Relaxed structures from a DFT study of interstitial H at the C core of the basal 90° Shockley partial in SiC (P63mc)

They can include metastable forms and reference structures, such as a clean host or a free molecule. Learned potentials proposed many of the starting structures, and made any amorphous part.

The defect in the dipole's cell (C448HSi448, charge +1, net moment 2 μB), relaxed in r2SCAN:
897
Lattice="19.5304 -20.1947 -1.4829 17.7455 20.1947 1.5496 0 0 12.3107" pbc="T T T"
C 7 -2.974 -0.079
Si 5.316 -2.253 -0.094
C 19.093 -17.971 -0.027
Si 20.894 -17.347 -0.024
C 20.979 -15.453 -0.003
C 15.686 -15.423 -0.011
Si 17.462 -14.799 -0.004
Si 22.773 -14.83 0.004
C 17.498 -12.907 0.016
C 22.813 -12.924 0.027
Si 15.737 -12.273 0.015
Si 21.041 -12.288 0.024
Si 26.388 -12.322 0.047
C 10.429 -10.41 0.023
C 15.736 -10.395 0.032
C 21.052 -10.392 0.041
Si 13.964 -9.775 0.031
Si 19.273 -9.761 0.04
C 8.648 -7.943 0.008
C 13.944 -7.899 0.047
Si 10.42 -7.345 0.037
C 31.807 -5.319 0.029
Si 6.93 -4.845 -0.031
Si 28.177 -4.588 0.036
C 33.723 -2.812 -0.002
C 28.167 -2.609 0.001
Si 31.958 -2.156 -0.018
C 26.399 -10.402 0.053
Si 24.619 -9.753 0.05
C 19.252 -7.864 0.057
C 24.616 -7.835 0.064
C 29.971 -7.83 0.052
Si 15.7 -7.259 0.056
Si 21.024 -7.233 0.064
Si 26.398 -7.186 0.066
C 10.416 -5.494 0.058
C 15.652 -5.376 0.077
C 20.973 -5.34 0.083
C 26.383 -5.261 0.079
Si 12.156 -4.827 0.071
Si 17.4 -4.729 0.083
Si 22.741 -4.697 0.091
C 12.123 -2.956 0.107
C 17.293 -2.837 0.104
C 22.63 -2.801 0.12
Si 10.366 -2.412 0.108
Si 15.499 -2.222 0.11
Si 20.802 -2.19 0.112
Si 26.233 -2.088 0.129
C 15.291 -0.335 0.133
C 20.594 -0.305 0.13
Si 18.784 0.323 0.118
C 10.378 -0.577 0.235
Si 13.473 0.278 0.16
Si 24.053 0.376 0.188
C 25.863 -0.222 0.299
C 7.879 -0.545 1.341
C 29.598 -0.198 1.305
C 2.895 -0.321 1.426
Si 4.715 0.286 1.394
Si 31.405 0.394 1.432
C 4.925 2.177 1.447
Si 18.24 -17.332 1.514
C 23.651 -15.473 1.541
C 18.324 -15.441 1.533
Si 14.833 -14.772 1.531
Si 20.108 -14.812 1.539
Si 7.767 -7.338 1.54
C 7.776 -5.479 1.526
C 4.421 -2.875 1.462
C 30.99 -2.76 1.533
Si 7.818 -2.394 1.482
Si 2.695 -2.216 1.462
Si 34.658 -2.188 1.531
Si 29.201 -2.065 1.502
H 8.93 -0.356 1.47
C 34.86 -0.292 1.496
Si 36.668 0.333 1.509
C 31.581 2.278 1.503
Si 6.768 2.763 1.456
Si 33.358 2.887 1.517
Si 28.168 3.028 1.527
C 6.816 4.672 1.5
C 28.18 4.872 1.542
Si 29.949 5.458 1.541
C 12.206 9.774 1.55
Si 10.429 10.431 1.543
C 15.796 12.309 1.532
C 21.098 12.285 1.538
Si 17.581 12.931 1.53
Si 22.869 12.892 1.539
Si 12.239 12.969 1.529
C 17.636 14.824 1.51
C 22.903 14.768 1.517
Si 14.093 15.482 1.506
Si 19.427 15.451 1.507
C 19.54 17.348 1.478
Si 17.797 17.994 1.478
C 14.856 -12.891 1.551
C 20.149 -12.914 1.559
C 25.486 -12.948 1.579
Si 13.092 -12.266 1.551
Si 18.383 -12.282 1.558
Si 23.711 -12.298 1.571
C 13.088 -10.401 1.567
C 18.389 -10.394 1.575
C 23.725 -10.392 1.585
Si 11.313 -9.799 1.565
Si 16.615 -9.763 1.575
Si 21.942 -9.757 1.584
Si 27.29 -9.755 1.595
C 11.303 -7.938 1.575
C 16.591 -7.875 1.592
C 21.929 -7.853 1.6
C 27.295 -7.824 1.601
Si 13.057 -7.296 1.589
Si 18.355 -7.244 1.599
Si 23.707 -7.215 1.605
Si 29.078 -7.18 1.589
C 13.026 -5.425 1.614
C 18.301 -5.356 1.619
C 23.668 -5.313 1.624
C 29.09 -5.242 1.577
Si 9.535 -4.88 1.588
Si 14.76 -4.754 1.62
Si 20.059 -4.716 1.626
Si 25.447 -4.653 1.628
Si 30.919 -4.666 1.565
C 9.536 -3.024 1.63
C 14.668 -2.861 1.648
C 19.945 -2.822 1.648
Si 18.137 -2.203 1.646
C 10.512 2.085 1.635
C 15.948 2.201 1.638
C 21.258 2.23 1.64
C 26.435 2.39 1.636
Si 12.313 2.769 1.633
Si 17.709 2.838 1.631
Si 22.991 2.882 1.641
C 12.241 4.669 1.596
C 17.621 4.726 1.606
C 22.926 4.763 1.608
Si 8.626 5.275 1.556
Si 14.025 5.33 1.596
Si 19.383 5.367 1.603
Si 24.666 5.437 1.595
C 8.636 7.211 1.552
C 13.993 7.237 1.575
C 19.342 7.259 1.581
C 24.646 7.305 1.577
C 29.954 7.324 1.56
Si 12.204 7.859 1.567
Si 17.56 7.88 1.576
Si 22.87 7.899 1.579
Si 28.181 7.929 1.563
C 17.55 9.771 1.557
C 22.857 9.77 1.564
Si 15.775 10.406 1.551
Si 21.088 10.4 1.557
Si 26.398 10.389 1.566
C 25.358 -2.749 1.665
Si 12.885 -2.267 1.66
Si 23.495 -2.163 1.664
C 12.636 -0.38 1.738
C 17.94 -0.317 1.659
C 23.237 -0.281 1.714
Si 16.127 0.309 1.668
Si 21.429 0.34 1.674
Si 10.776 0.206 1.834
Si 26.616 0.55 1.872
Si 28.839 0.557 2.814
Si 7.266 0.223 2.884
C 6.973 -2.996 3.026
Si 5.291 -2.262 3.011
C 5.474 -0.361 2.967
C 32.216 -0.265 2.984
Si 2.047 0.319 2.978
Si 34.025 0.352 3.03
C 7.638 2.105 3.002
C 2.227 2.21 2.995
C 29.008 2.396 3.045
Si 4.044 2.824 2.995
Si 30.768 2.951 3.048
Si 5.926 5.33 3.041
C 14.968 14.84 3.049
Si 22.062 15.422 3.049
Si 16.771 15.463 3.046
C 16.881 17.362 3.022
C 19.092 -17.971 3.052
Si 20.893 -17.346 3.056
C 20.978 -15.452 3.075
C 15.686 -15.423 3.067
Si 17.462 -14.799 3.074
Si 22.773 -14.828 3.083
C 17.498 -12.907 3.093
C 22.813 -12.923 3.105
Si 15.737 -12.273 3.093
Si 21.041 -12.287 3.102
Si 26.387 -12.32 3.126
C 10.428 -10.41 3.1
C 15.736 -10.395 3.11
C 21.052 -10.392 3.118
C 26.398 -10.401 3.13
Si 13.964 -9.775 3.109
Si 19.273 -9.761 3.118
Si 24.619 -9.753 3.128
C 8.647 -7.943 3.084
C 13.944 -7.899 3.126
C 19.253 -7.864 3.135
C 24.616 -7.834 3.141
C 29.971 -7.83 3.129
Si 10.417 -7.341 3.108
Si 15.699 -7.258 3.134
Si 21.024 -7.233 3.141
Si 26.398 -7.186 3.143
C 10.406 -5.487 3.125
C 31.807 -5.319 3.107
Si 6.919 -4.857 3.059
Si 12.137 -4.811 3.15
Si 28.177 -4.588 3.113
C 33.724 -2.812 3.075
C 28.168 -2.61 3.079
Si 31.958 -2.156 3.059
C 34.197 2.24 3.054
Si 9.527 2.671 3.137
C 9.521 4.612 3.114
C 14.94 4.709 3.141
C 20.282 4.739 3.147
C 25.55 4.835 3.134
C 30.811 4.82 3.075
Si 11.317 5.287 3.126
Si 16.714 5.353 3.139
Si 22.034 5.386 3.142
Si 27.303 5.474 3.091
C 11.309 7.213 3.107
C 16.673 7.251 3.118
C 21.999 7.27 3.121
C 27.296 7.331 3.1
Si 9.529 7.858 3.092
Si 14.885 7.871 3.111
Si 20.221 7.886 3.117
Si 25.521 7.92 3.112
C 9.536 9.783 3.082
C 14.881 9.771 3.092
C 20.207 9.768 3.098
C 25.512 9.779 3.106
Si 13.104 10.412 3.086
Si 18.437 10.404 3.093
Si 23.738 10.392 3.1
C 13.123 12.326 3.07
C 18.454 12.299 3.073
C 23.739 12.266 3.083
Si 14.916 12.942 3.067
Si 20.23 12.919 3.072
C 20.281 14.807 3.051
C 15.65 -5.375 3.156
C 20.973 -5.34 3.161
C 26.383 -5.261 3.156
Si 17.398 -4.728 3.161
Si 22.741 -4.697 3.169
C 12.078 -2.924 3.187
C 17.289 -2.835 3.183
C 22.63 -2.801 3.198
Si 10.307 -2.39 3.213
Si 15.493 -2.219 3.19
Si 20.802 -2.189 3.19
Si 26.234 -2.088 3.207
C 15.277 -0.333 3.217
C 20.594 -0.304 3.208
Si 18.784 0.324 3.196
C 13.252 2.17 3.185
C 18.616 2.215 3.174
C 23.874 2.262 3.186
Si 15.027 2.818 3.172
Si 20.364 2.854 3.173
Si 25.572 2.977 3.172
Si 13.452 0.28 3.262
Si 24.053 0.376 3.265
C 25.864 -0.222 3.376
C 9.885 -0.561 3.489
C 8.266 -0.55 4.2
C 29.595 -0.198 4.382
Si 7.874 -2.388 4.53
C 2.872 -0.319 4.528
Si 4.677 0.297 4.506
Si 31.405 0.394 4.51
C 4.911 2.187 4.536
Si 6.755 2.779 4.542
C 17.981 19.89 4.533
Si 18.239 -17.331 4.593
C 23.649 -15.468 4.622
C 18.323 -15.441 4.611
Si 14.833 -14.772 4.609
Si 20.107 -14.811 4.617
C 14.856 -12.891 4.628
C 20.149 -12.913 4.637
Si 13.091 -12.265 4.629
Si 18.382 -12.282 4.636
Si 23.71 -12.297 4.65
C 13.087 -10.401 4.644
Si 11.312 -9.797 4.64
C 11.3 -7.935 4.648
Si 7.765 -7.346 4.619
C 7.776 -5.493 4.605
Si 30.919 -4.666 4.642
C 4.408 -2.883 4.553
C 30.989 -2.76 4.61
Si 2.687 -2.216 4.55
Si 34.657 -2.188 4.609
Si 29.2 -2.065 4.58
C 34.859 -0.292 4.575
Si 36.667 0.333 4.59
C 31.58 2.278 4.58
Si 33.358 2.887 4.594
Si 28.168 3.028 4.604
C 6.81 4.681 4.584
C 28.18 4.872 4.619
Si 8.622 5.281 4.637
Si 29.949 5.458 4.618
C 8.635 7.214 4.631
C 29.954 7.324 4.637
Si 12.203 7.859 4.643
Si 28.181 7.929 4.64
C 12.205 9.774 4.627
C 17.55 9.771 4.634
C 22.857 9.77 4.64
Si 10.428 10.431 4.62
Si 15.775 10.406 4.628
Si 21.087 10.398 4.635
Si 26.397 10.389 4.643
C 15.796 12.308 4.609
C 21.095 12.283 4.615
Si 17.58 12.93 4.608
Si 22.866 12.887 4.617
Si 12.239 12.969 4.606
C 17.636 14.824 4.589
C 22.895 14.76 4.598
Si 14.093 15.481 4.584
Si 19.426 15.45 4.586
C 19.538 17.348 4.56
Si 17.795 17.993 4.557
C 25.485 -12.945 4.66
C 18.388 -10.394 4.653
C 23.724 -10.391 4.663
Si 16.614 -9.763 4.652
Si 21.942 -9.757 4.661
Si 27.29 -9.754 4.672
C 16.591 -7.875 4.669
C 21.929 -7.852 4.677
C 27.295 -7.824 4.679
Si 13.054 -7.292 4.663
Si 18.355 -7.243 4.676
Si 23.708 -7.215 4.683
Si 29.078 -7.18 4.667
C 13.019 -5.419 4.686
C 18.301 -5.355 4.696
C 23.669 -5.313 4.702
C 29.09 -5.242 4.654
Si 9.537 -4.908 4.672
Si 14.755 -4.75 4.696
Si 20.059 -4.716 4.703
Si 25.447 -4.653 4.706
C 9.55 -3.077 4.728
C 14.655 -2.858 4.723
C 19.945 -2.822 4.726
C 25.359 -2.749 4.742
Si 12.867 -2.258 4.738
Si 18.136 -2.202 4.723
Si 23.496 -2.163 4.741
C 17.939 -0.316 4.736
Si 16.124 0.31 4.745
C 10.506 2.083 4.716
C 15.949 2.202 4.714
C 21.259 2.23 4.717
C 26.436 2.39 4.714
Si 12.305 2.766 4.711
Si 17.709 2.839 4.708
Si 22.992 2.882 4.718
C 12.238 4.669 4.673
C 17.621 4.727 4.683
C 22.927 4.763 4.685
Si 14.022 5.329 4.674
Si 19.383 5.367 4.681
Si 24.666 5.437 4.672
C 13.993 7.237 4.652
C 19.342 7.259 4.659
C 24.646 7.305 4.654
Si 17.56 7.88 4.654
Si 22.87 7.899 4.656
C 12.578 -0.376 4.814
C 23.239 -0.281 4.791
Si 21.432 0.341 4.75
Si 10.693 0.187 4.941
Si 26.615 0.55 4.949
Si 7.476 0.21 5.853
Si 28.84 0.557 5.893
C 5.595 -0.359 5.983
C 19.09 -17.969 6.131
Si 20.891 -17.343 6.135
C 15.685 -15.422 6.145
Si 6.929 -4.849 6.129
C 7.002 -2.976 6.085
Si 5.319 -2.254 6.071
Si 31.957 -2.156 6.137
C 32.215 -0.265 6.062
Si 2.039 0.322 6.067
Si 34.023 0.352 6.108
C 7.676 2.107 6.061
C 2.224 2.214 6.078
C 34.196 2.24 6.132
C 29.007 2.396 6.122
Si 4.041 2.831 6.078
Si 30.768 2.952 6.126
Si 5.924 5.334 6.123
C 13.123 12.326 6.148
Si 14.916 12.942 6.145
C 14.968 14.84 6.126
C 20.278 14.805 6.131
Si 22.057 15.418 6.131
Si 16.771 15.463 6.124
C 16.881 17.362 6.102
C 20.977 -15.45 6.154
Si 17.461 -14.799 6.152
Si 22.771 -14.826 6.162
C 17.497 -12.907 6.171
C 22.812 -12.921 6.184
Si 15.736 -12.272 6.171
Si 21.04 -12.287 6.18
Si 26.388 -12.318 6.204
C 10.429 -10.41 6.177
C 15.736 -10.395 6.187
C 21.052 -10.392 6.196
C 26.398 -10.4 6.209
Si 13.963 -9.775 6.186
Si 19.273 -9.76 6.195
Si 24.619 -9.752 6.206
C 8.648 -7.948 6.163
C 13.942 -7.897 6.2
C 19.253 -7.864 6.212
C 24.616 -7.834 6.219
C 29.971 -7.83 6.207
Si 10.419 -7.35 6.189
Si 15.698 -7.257 6.21
Si 21.024 -7.233 6.219
Si 26.398 -7.186 6.221
C 10.411 -5.502 6.209
C 15.649 -5.374 6.23
C 20.974 -5.341 6.238
C 26.383 -5.261 6.234
C 31.807 -5.319 6.184
Si 12.14 -4.815 6.229
Si 17.397 -4.728 6.237
Si 22.742 -4.697 6.246
Si 28.177 -4.588 6.191
C 33.722 -2.812 6.154
C 28.168 -2.61 6.157
C 18.618 2.216 6.25
Si 9.543 2.691 6.212
Si 15.027 2.818 6.247
Si 20.365 2.855 6.25
C 9.527 4.624 6.192
C 14.941 4.71 6.218
C 20.282 4.739 6.224
C 25.55 4.835 6.212
C 30.811 4.82 6.152
Si 11.321 5.293 6.204
Si 16.714 5.354 6.216
Si 22.034 5.386 6.22
Si 27.303 5.474 6.169
C 11.311 7.217 6.184
C 16.674 7.252 6.195
C 21.999 7.27 6.198
C 27.297 7.331 6.177
Si 9.53 7.86 6.17
Si 14.886 7.871 6.189
Si 20.221 7.886 6.195
Si 25.521 7.919 6.189
C 9.536 9.784 6.16
C 14.881 9.771 6.17
C 20.207 9.768 6.177
C 25.512 9.778 6.183
Si 13.104 10.412 6.163
Si 18.437 10.403 6.17
Si 23.737 10.39 6.177
C 18.453 12.298 6.15
C 23.737 12.261 6.16
Si 20.229 12.917 6.15
C 12.084 -2.93 6.27
C 17.287 -2.835 6.258
C 22.632 -2.801 6.275
Si 10.317 -2.405 6.298
Si 15.489 -2.218 6.263
Si 20.804 -2.189 6.266
Si 26.234 -2.089 6.284
C 15.27 -0.333 6.287
C 20.598 -0.304 6.284
Si 13.435 0.278 6.325
Si 18.79 0.324 6.27
Si 24.054 0.376 6.342
C 13.253 2.17 6.258
C 23.874 2.262 6.264
Si 25.573 2.977 6.25
C 25.866 -0.222 6.454
C 9.895 -0.573 6.59
C 8.306 -0.557 7.275
C 29.594 -0.198 7.461
Si 4.75 0.292 7.55
C 4.427 -2.875 7.621
Si 7.889 -2.389 7.606
Si 2.702 -2.215 7.621
C 2.915 -0.318 7.588
Si 31.404 0.395 7.588
C 4.93 2.184 7.604
Si 6.775 2.765 7.611
C 19.535 17.347 7.643
Si 17.793 17.994 7.639
C 17.976 19.891 7.618
Si 18.238 -17.33 7.671
C 23.653 -15.472 7.696
C 18.323 -15.44 7.689
Si 14.833 -14.772 7.687
Si 20.107 -14.81 7.695
C 14.856 -12.892 7.706
C 20.149 -12.913 7.715
C 25.487 -12.949 7.736
Si 13.092 -12.266 7.706
Si 18.382 -12.281 7.714
Si 23.711 -12.298 7.727
C 13.088 -10.402 7.721
C 18.388 -10.394 7.73
C 23.725 -10.392 7.741
Si 11.314 -9.801 7.719
Si 16.614 -9.763 7.729
Si 21.942 -9.757 7.739
C 11.303 -7.941 7.728
C 16.591 -7.875 7.746
Si 7.766 -7.345 7.696
Si 13.056 -7.295 7.741
Si 29.078 -7.179 7.745
C 7.778 -5.49 7.681
C 29.09 -5.242 7.732
Si 30.919 -4.666 7.72
C 30.989 -2.76 7.688
Si 34.655 -2.188 7.688
Si 29.2 -2.065 7.658
C 34.856 -0.292 7.654
Si 36.662 0.335 7.67
C 31.58 2.278 7.658
Si 33.358 2.887 7.672
Si 28.168 3.028 7.683
C 6.818 4.674 7.658
C 28.18 4.871 7.697
Si 8.626 5.285 7.715
Si 24.666 5.437 7.75
Si 29.949 5.458 7.696
C 8.635 7.217 7.709
C 13.994 7.239 7.73
C 19.343 7.259 7.737
C 24.646 7.304 7.732
C 29.954 7.324 7.715
Si 12.205 7.861 7.721
Si 17.56 7.88 7.731
Si 22.87 7.899 7.734
Si 28.181 7.929 7.717
C 12.206 9.775 7.704
C 17.55 9.771 7.712
C 22.857 9.769 7.719
Si 10.429 10.432 7.698
Si 15.775 10.406 7.706
Si 21.088 10.399 7.712
Si 26.397 10.386 7.721
C 15.796 12.309 7.687
C 21.097 12.284 7.693
Si 17.58 12.93 7.686
Si 22.869 12.889 7.695
Si 12.239 12.969 7.684
C 17.635 14.823 7.667
C 22.903 14.764 7.675
Si 19.425 15.45 7.666
Si 14.092 15.482 7.662
Si 27.291 -9.753 7.75
C 21.93 -7.853 7.755
C 27.295 -7.824 7.756
Si 18.355 -7.244 7.753
Si 23.708 -7.215 7.761
C 13.023 -5.422 7.763
C 18.301 -5.356 7.772
C 23.669 -5.313 7.78
Si 9.542 -4.914 7.751
Si 14.757 -4.752 7.773
Si 20.06 -4.716 7.78
Si 25.447 -4.653 7.784
C 9.559 -3.086 7.81
C 14.662 -2.859 7.8
C 19.947 -2.822 7.801
C 25.359 -2.748 7.82
Si 12.877 -2.26 7.816
Si 18.139 -2.203 7.797
Si 23.495 -2.163 7.819
C 17.947 -0.316 7.806
Si 16.137 0.31 7.809
Si 21.431 0.341 7.828
C 10.518 2.086 7.789
C 15.953 2.203 7.788
C 21.259 2.23 7.794
C 26.436 2.39 7.792
Si 12.314 2.77 7.786
Si 17.712 2.84 7.784
Si 22.991 2.882 7.796
C 12.242 4.672 7.75
C 17.622 4.728 7.76
C 22.927 4.763 7.763
Si 14.025 5.332 7.751
Si 19.384 5.368 7.758
C 12.597 -0.375 7.889
C 23.239 -0.281 7.869
Si 10.716 0.188 8.018
Si 26.615 0.55 8.028
Si 7.506 0.206 8.943
Si 28.84 0.557 8.973
Si 5.33 -2.252 9.146
C 5.62 -0.359 9.059
C 32.214 -0.265 9.14
Si 2.056 0.322 9.129
C 7.692 2.104 9.138
Si 4.05 2.826 9.148
C 19.092 -17.97 9.207
Si 20.894 -17.345 9.209
C 20.978 -15.451 9.23
C 15.685 -15.422 9.223
Si 17.461 -14.799 9.23
Si 22.773 -14.829 9.238
C 17.498 -12.907 9.249
Si 15.737 -12.273 9.248
C 8.648 -7.947 9.24
Si 6.934 -4.846 9.206
C 7.013 -2.971 9.163
C 33.722 -2.812 9.232
C 28.167 -2.61 9.235
Si 31.956 -2.156 9.215
Si 34.022 0.352 9.186
C 2.231 2.213 9.15
C 34.195 2.24 9.21
C 29.007 2.396 9.201
Si 30.768 2.952 9.204
C 30.811 4.82 9.23
Si 5.929 5.328 9.198
Si 27.303 5.474 9.247
Si 9.531 7.86 9.248
C 9.536 9.784 9.238
C 14.882 9.772 9.247
Si 13.104 10.413 9.241
Si 18.437 10.404 9.248
C 13.123 12.326 9.226
C 18.454 12.299 9.228
C 23.738 12.262 9.238
Si 14.916 12.942 9.223
Si 20.231 12.919 9.228
C 14.968 14.84 9.204
C 20.283 14.807 9.208
Si 22.065 15.423 9.206
Si 16.77 15.463 9.202
C 16.878 17.362 9.18
C 22.812 -12.923 9.26
Si 21.041 -12.287 9.258
Si 26.388 -12.32 9.281
C 10.429 -10.41 9.256
C 15.736 -10.395 9.265
C 21.052 -10.392 9.274
C 26.399 -10.401 9.286
Si 13.964 -9.776 9.263
Si 19.273 -9.761 9.273
Si 24.619 -9.753 9.283
C 13.944 -7.9 9.278
C 19.252 -7.864 9.29
C 24.616 -7.835 9.297
C 29.971 -7.83 9.285
Si 10.422 -7.353 9.267
Si 15.7 -7.259 9.287
Si 21.024 -7.233 9.296
Si 26.398 -7.186 9.299
C 10.416 -5.506 9.287
C 15.653 -5.376 9.307
C 20.973 -5.341 9.316
C 26.383 -5.261 9.312
C 31.806 -5.319 9.262
Si 12.145 -4.819 9.306
Si 17.4 -4.729 9.314
Si 22.741 -4.697 9.324
Si 28.177 -4.588 9.269
C 12.096 -2.935 9.346
C 17.295 -2.837 9.334
Si 15.504 -2.22 9.336
Si 20.803 -2.19 9.344
C 15.307 -0.334 9.349
Si 18.786 0.323 9.348
C 13.268 2.174 9.329
C 18.616 2.215 9.328
C 23.874 2.262 9.342
Si 9.558 2.694 9.284
Si 15.036 2.823 9.322
Si 20.364 2.854 9.328
Si 25.572 2.977 9.329
C 9.532 4.626 9.268
C 14.945 4.713 9.295
C 20.282 4.739 9.302
C 25.55 4.835 9.29
Si 11.325 5.296 9.28
Si 16.717 5.356 9.294
Si 22.034 5.386 9.298
C 11.312 7.219 9.262
C 16.675 7.253 9.273
C 21.999 7.27 9.276
C 27.297 7.331 9.255
Si 14.887 7.873 9.266
Si 20.221 7.886 9.273
Si 25.521 7.919 9.267
C 20.208 9.769 9.254
C 25.512 9.777 9.261
Si 23.738 10.39 9.255
C 22.631 -2.801 9.352
Si 10.331 -2.406 9.371
Si 26.234 -2.089 9.362
C 20.596 -0.304 9.362
Si 13.498 0.282 9.373
Si 24.053 0.376 9.421
C 25.865 -0.222 9.533
C 9.932 -0.57 9.656
C 8.335 -0.552 10.386
C 29.596 -0.198 10.539
Si 4.739 0.292 10.614
Si 18.24 -17.331 10.747
C 4.423 -2.876 10.69
Si 7.901 -2.385 10.69
Si 2.7 -2.214 10.693
Si 29.2 -2.065 10.736
C 2.909 -0.319 10.656
C 34.86 -0.292 10.729
Si 36.668 0.334 10.742
Si 31.404 0.394 10.667
C 4.933 2.182 10.677
C 31.58 2.278 10.736
Si 6.78 2.759 10.686
C 6.82 4.67 10.734
C 17.637 14.824 10.744
Si 14.092 15.482 10.74
Si 19.427 15.451 10.741
C 19.54 17.348 10.713
Si 17.797 17.994 10.712
C 17.986 19.891 10.687
C 23.653 -15.475 10.773
C 18.324 -15.441 10.766
Si 14.833 -14.772 10.764
Si 20.108 -14.812 10.772
C 25.487 -12.95 10.812
C 14.856 -12.891 10.784
C 20.149 -12.914 10.792
Si 13.092 -12.266 10.784
Si 18.383 -12.282 10.791
Si 23.711 -12.299 10.804
C 13.088 -10.402 10.799
C 18.389 -10.394 10.808
C 23.725 -10.393 10.818
Si 11.313 -9.8 10.798
Si 16.615 -9.764 10.807
Si 21.942 -9.758 10.817
Si 27.291 -9.754 10.828
C 11.303 -7.939 10.808
C 16.591 -7.875 10.824
C 21.929 -7.853 10.833
C 27.295 -7.824 10.834
Si 7.766 -7.345 10.773
Si 13.058 -7.298 10.818
Si 18.355 -7.244 10.831
Si 23.707 -7.215 10.839
Si 29.078 -7.18 10.823
C 7.78 -5.49 10.758
C 13.029 -5.429 10.838
C 29.09 -5.242 10.81
Si 9.546 -4.915 10.827
Si 14.764 -4.756 10.85
Si 30.919 -4.666 10.798
C 30.989 -2.76 10.766
Si 34.657 -2.188 10.764
Si 33.357 2.887 10.75
Si 28.168 3.028 10.761
C 12.249 4.678 10.827
C 17.622 4.727 10.838
C 22.926 4.763 10.841
C 28.18 4.872 10.775
Si 8.629 5.281 10.791
Si 14.03 5.335 10.828
Si 19.384 5.367 10.836
Si 24.666 5.437 10.828
Si 29.949 5.458 10.774
C 8.636 7.214 10.787
C 13.996 7.241 10.808
C 19.343 7.259 10.815
C 24.646 7.304 10.81
C 29.954 7.324 10.792
Si 12.206 7.861 10.799
Si 17.561 7.881 10.809
Si 22.87 7.899 10.812
Si 28.181 7.929 10.796
C 12.206 9.775 10.783
C 17.55 9.771 10.79
C 22.857 9.769 10.797
Si 10.429 10.432 10.776
Si 15.775 10.406 10.784
Si 21.088 10.399 10.79
Si 26.398 10.386 10.799
C 15.796 12.309 10.765
C 21.098 12.285 10.771
Si 17.581 12.931 10.763
Si 22.871 12.891 10.772
Si 12.239 12.969 10.762
C 22.907 14.767 10.751
C 18.301 -5.356 10.851
C 23.668 -5.313 10.857
Si 20.059 -4.716 10.858
Si 25.447 -4.653 10.862
C 9.567 -3.088 10.879
C 14.679 -2.865 10.874
C 19.947 -2.822 10.88
C 25.358 -2.749 10.898
Si 12.904 -2.266 10.884
Si 18.139 -2.203 10.877
Si 23.495 -2.163 10.896
C 12.702 -0.376 10.915
C 17.944 -0.317 10.889
C 23.238 -0.281 10.946
Si 16.133 0.309 10.893
Si 21.429 0.34 10.906
C 10.545 2.092 10.852
C 15.951 2.202 10.869
C 21.258 2.23 10.873
C 26.435 2.39 10.87
Si 12.329 2.781 10.858
Si 17.711 2.839 10.863
Si 22.991 2.882 10.874
Si 10.884 0.207 10.992
Si 26.616 0.55 11.107
Si 7.457 0.206 12.048
Si 28.839 0.557 12.049
C 5.576 -0.361 12.124
C 32.217 -0.265 12.217
Si 2.052 0.32 12.203
C 7.69 2.099 12.222
C 2.23 2.211 12.226
Si 4.049 2.822 12.223
Si 34.025 0.352 12.263
C 34.197 2.24 12.287
C 29.008 2.397 12.278
Si 30.768 2.952 12.282
C 9.533 4.614 12.343
C 30.811 4.82 12.308
Si 5.928 5.327 12.273
Si 27.302 5.474 12.325
C 11.312 7.216 12.339
C 27.297 7.331 12.333
Si 9.53 7.858 12.326
Si 14.887 7.872 12.345
Si 25.521 7.919 12.345
C 9.536 9.783 12.316
C 14.882 9.772 12.326
C 20.208 9.769 12.332
C 25.512 9.778 12.34
Si 13.104 10.413 12.319
Si 18.437 10.404 12.326
Si 23.738 10.391 12.333
C 13.123 12.326 12.303
C 18.455 12.3 12.306
C 23.739 12.263 12.316
Si 14.916 12.942 12.3
Si 20.231 12.919 12.305
C 14.968 14.84 12.282
C 20.283 14.807 12.284
Si 22.064 15.424 12.281
Si 16.771 15.463 12.279
C 16.881 17.362 12.255
C 13.257 2.17 12.414
C 18.615 2.215 12.407
C 23.873 2.262 12.419
Si 9.56 2.675 12.354
Si 15.031 2.818 12.404
Si 20.363 2.854 12.406
Si 25.572 2.977 12.406
C 14.943 4.71 12.374
C 20.282 4.738 12.38
C 25.549 4.835 12.368
Si 11.324 5.292 12.358
Si 16.715 5.354 12.372
Si 22.033 5.386 12.376
C 16.674 7.252 12.351
C 21.999 7.27 12.354
Si 20.221 7.886 12.351
C 17.985 19.89 13.763
